Relaxed structures: Pm-3m LaAlO3(110) on Pnnm PtO2(010)

2 cells of LaAlO3(110) on 3 of PtO2(010), with [1-10] along [101]; the film is strained by +3.3% and +2.3% in the plane and −1.1% along its normal. The learned potential PET-MAD placed the film on the substrate, for up to three pairs of terminations. DFT then relaxed up to 6 Å on each side of the interface, with the rest of the substrate held and the rest of the film rigid, and the same atoms of each slab alone.

The interface (14 Al, 14 La, 102 O and 30 Pt atoms), relaxed in r2SCAN+rVV10:
160
Lattice="3.1543 4.5014 0 -6.3087 4.5014 0 0 0 56" pbc="T T F"
O -3.156 2.664 7.594
O -0.002 2.664 7.594
O -3.156 7.165 7.594
Pt -1.58 2.214 8.683
Pt -4.734 6.716 8.683
Pt -1.58 6.716 8.683
O -4.733 3.914 9.731
O -1.579 3.913 9.731
O 1.575 3.914 9.731
O -0.003 1.612 9.766
O -3.157 6.113 9.766
O -0.003 6.113 9.766
Pt -0.002 0.003 10.897
Pt -3.156 4.504 10.897
Pt -0.002 4.504 10.897
O -4.733 5.134 11.98
O -1.579 5.134 11.98
O 1.576 5.134 11.98
O -3.155 2.891 12.066
O 0 2.891 12.066
O -3.155 7.392 12.066
Pt -1.577 2.251 13.143
Pt 1.577 2.251 13.143
Pt -1.577 6.752 13.143
O 0 1.622 14.227
O -3.154 6.123 14.227
O 0 6.123 14.227
O -4.731 3.872 14.32
O -1.577 3.872 14.32
O 1.577 3.872 14.32
Pt 0 0 15.405
Pt -3.154 4.501 15.405
Pt 0 4.501 15.405
O -4.732 5.131 16.49
O -1.577 5.131 16.49
O 1.577 5.131 16.49
O -3.154 2.88 16.583
O 0 2.88 16.583
O -3.154 7.381 16.583
Pt -1.577 2.251 17.668
Pt 1.577 2.251 17.668
Pt -1.577 6.752 17.668
O 0 1.622 18.752
O -4.731 3.872 18.845
O -1.577 3.872 18.845
O 1.577 3.872 18.845
O -3.154 6.123 18.752
O 0 6.123 18.752
Pt 0 0 19.93
Pt -3.154 4.501 19.93
Pt 0 4.501 19.93
O -4.732 5.131 21.015
O -1.577 5.131 21.015
O 1.577 5.131 21.015
O -3.154 2.88 21.108
O 0 2.88 21.108
O -3.154 7.381 21.108
Pt -1.577 2.251 22.192
Pt 1.577 2.251 22.192
Pt -1.577 6.752 22.192
O 0 1.622 23.277
O -3.154 6.123 23.277
O 0 6.123 23.277
O -4.731 3.872 23.37
O -1.577 3.872 23.37
O 1.577 3.872 23.37
Pt -6.303 4.503 24.444
Pt -3.157 4.495 24.45
Pt -0.003 4.509 24.442
O -4.729 5.108 25.545
O -1.585 5.14 25.513
O 1.583 5.15 25.503
O -3.162 2.885 25.648
O -0.014 2.905 25.621
O -3.133 7.405 25.63
Pt -1.581 2.242 26.703
Pt -1.582 6.733 26.715
Pt -4.724 6.756 26.661
O 0.052 1.602 27.7
O -0.017 6.015 27.701
O -3.192 6.077 27.741
O 1.56 3.846 27.838
O -1.593 3.803 27.974
O -4.7 3.554 28.235
Pt -0.041 0.033 28.885
Pt -3.119 4.533 29.011
Pt 0.014 4.496 28.976
O 1.587 5.57 29.51
O -4.823 5.291 30.039
O -1.492 5.374 29.992
O -3.576 7.799 30.425
O -2.763 3.24 30.507
O 0.036 3.365 30.945
Al -4.644 6.648 31.407
Al -1.695 4.355 31.573
La -1.619 7.685 31.582
La 1.568 5.52 31.714
O -3.141 5.566 31.954
O 0.599 1.106 32.737
O -0.627 5.47 32.779
O -2.12 3.21 32.993
O 2.127 3.324 32.96
O -1.584 7.784 34.115
Al 0.023 6.639 34.241
Al -3.195 8.902 34.216
La 0.018 3.267 34.263
La -3.183 5.529 34.265
O 1.567 5.513 34.406
O -5.472 5.542 35.489
O -0.86 5.51 35.501
O -2.454 3.261 35.602
O -3.875 7.776 35.591
O -0.009 3.272 36.879
Al -1.586 4.397 36.879
O -3.163 5.523 36.879
La 1.568 5.523 36.879
Al -4.741 6.648 36.879
La -1.586 7.773 36.879
O -2.375 3.272 38.198
O -5.529 5.523 38.198
O -0.798 5.523 38.198
O -3.952 7.773 38.198
La -0.009 3.272 39.518
La -3.163 5.523 39.518
O 1.568 5.523 39.518
Al -0.009 6.648 39.518
O -1.586 7.773 39.518
Al -3.163 8.899 39.518
O -2.375 3.272 40.837
O -5.529 5.523 40.837
O -0.798 5.523 40.837
O -3.952 7.773 40.837
O -0.009 3.272 42.157
Al -1.586 4.397 42.157
O -3.163 5.523 42.157
La 1.568 5.523 42.157
Al -4.741 6.648 42.157
La -1.586 7.773 42.157
O -2.44 3.18 43.37
O -5.595 5.431 43.37
O -0.847 5.454 43.565
O -4.001 7.704 43.565
La 0.023 3.311 44.785
O 1.547 5.494 44.809
La -3.132 5.562 44.785
Al -0.007 6.654 44.802
O -1.607 7.745 44.809
Al -3.161 8.905 44.802
O -2.293 3.393 45.889
O -5.448 5.643 45.889
O -0.734 5.617 46.339
O -3.888 7.868 46.339
Al -1.672 4.278 47.336
Al -4.826 6.529 47.336
O 0.025 3.323 47.418
O -3.129 5.573 47.418
La -1.509 1.149 47.487
La -4.663 3.399 47.487
O -2.531 3.061 48.422
O -5.686 5.312 48.422

The strained slab of Pm-3m LaAlO3(110) alone (14 Al, 14 La and 42 O atoms), relaxed in r2SCAN+rVV10:
70
Lattice="3.1543 4.5014 0 -6.3087 4.5014 0 0 0 32" pbc="T T F"
O -2.565 3.016 7.096
O -3.765 8.057 7.096
La 1.568 5.537 7.999
La -1.588 7.786 8
O -0.011 3.285 8.086
O -3.162 5.538 8.076
Al -1.715 4.225 8.156
Al -4.614 6.848 8.156
O -5.604 5.429 9.1
O -0.722 5.642 9.103
O -2.276 3.436 9.662
O -4.053 7.639 9.662
La -0.011 3.288 10.729
La -3.164 5.538 10.72
O 1.569 5.538 10.676
Al -0.001 6.674 10.706
O -1.587 7.787 10.684
Al -3.172 8.902 10.706
O -0.863 5.441 11.906
O -5.463 5.635 11.904
O -2.455 3.165 12.163
O -3.871 7.911 12.164
O -0.009 3.287 13.359
Al -1.586 4.413 13.359
O -3.163 5.538 13.359
La 1.568 5.538 13.359
Al -4.74 6.663 13.359
La -1.586 7.789 13.359
O -2.375 3.287 14.679
O -5.529 5.538 14.679
O -0.797 5.538 14.679
O -3.952 7.789 14.679
La -0.009 3.287 15.998
La -3.163 5.538 15.998
O 1.568 5.538 15.998
Al -0.009 6.663 15.998
O -1.586 7.789 15.998
Al -3.163 8.914 15.998
O -2.375 3.287 17.318
O -5.529 5.538 17.318
O -0.797 5.538 17.318
O -3.952 7.789 17.318
O -0.009 3.287 18.637
Al -1.586 4.413 18.637
O -3.163 5.538 18.637
La 1.568 5.538 18.637
Al -4.74 6.663 18.637
La -1.586 7.789 18.637
O -2.44 3.196 19.85
O -5.594 5.447 19.85
O -0.847 5.469 20.045
O -4.001 7.72 20.045
La 0.023 3.327 21.265
O 1.547 5.51 21.289
La -3.131 5.577 21.265
Al -0.007 6.67 21.282
O -1.607 7.761 21.289
Al -3.161 8.92 21.282
O -2.293 3.408 22.369
O -5.447 5.659 22.369
O -0.734 5.633 22.819
O -3.888 7.883 22.819
Al -1.671 4.293 23.817
Al -4.826 6.544 23.817
O 0.025 3.338 23.898
O -3.129 5.589 23.898
La -1.508 1.164 23.967
La -4.663 3.415 23.967
O -2.531 3.077 24.902
O -5.685 5.327 24.902
